Relaxed structures from a DFT study of gaseous AsO2H; name: hydridodioxoarsenic

They can include metastable forms and fragments. An ion may have rearranged or come apart. Learned potentials proposed many of the starting structures.

The neutral form of As(O)2H (1 As, 1 H and 2 O atoms, singlet), relaxed in ωB97X-D3(BJ):
4
pbc="F F F"
As 0.006 0.021 -0.052
O 0.297 -1.098 -1.159
O -0.123 1.614 -0.128
H -0.18 -0.536 1.339

The cation of As(O)2H (1 As, 1 H and 2 O atoms, charge +1, doublet), relaxed in ωB97X-D3(BJ):
4
pbc="F F F"
As -0.019 0.099 0.058
O 0.292 -1.071 -1.164
O -0.105 1.64 -0.241
H -0.168 -0.668 1.347

The anion of As(O)2H (1 As, 1 H and 2 O atoms, charge -1, doublet), relaxed in ωB97X-D3(BJ):
4
pbc="F F F"
As -0.368 0.111 -0.074
O -0.033 -1.067 -1.203
O 0.511 1.525 -0.038
H -0.11 -0.569 1.316
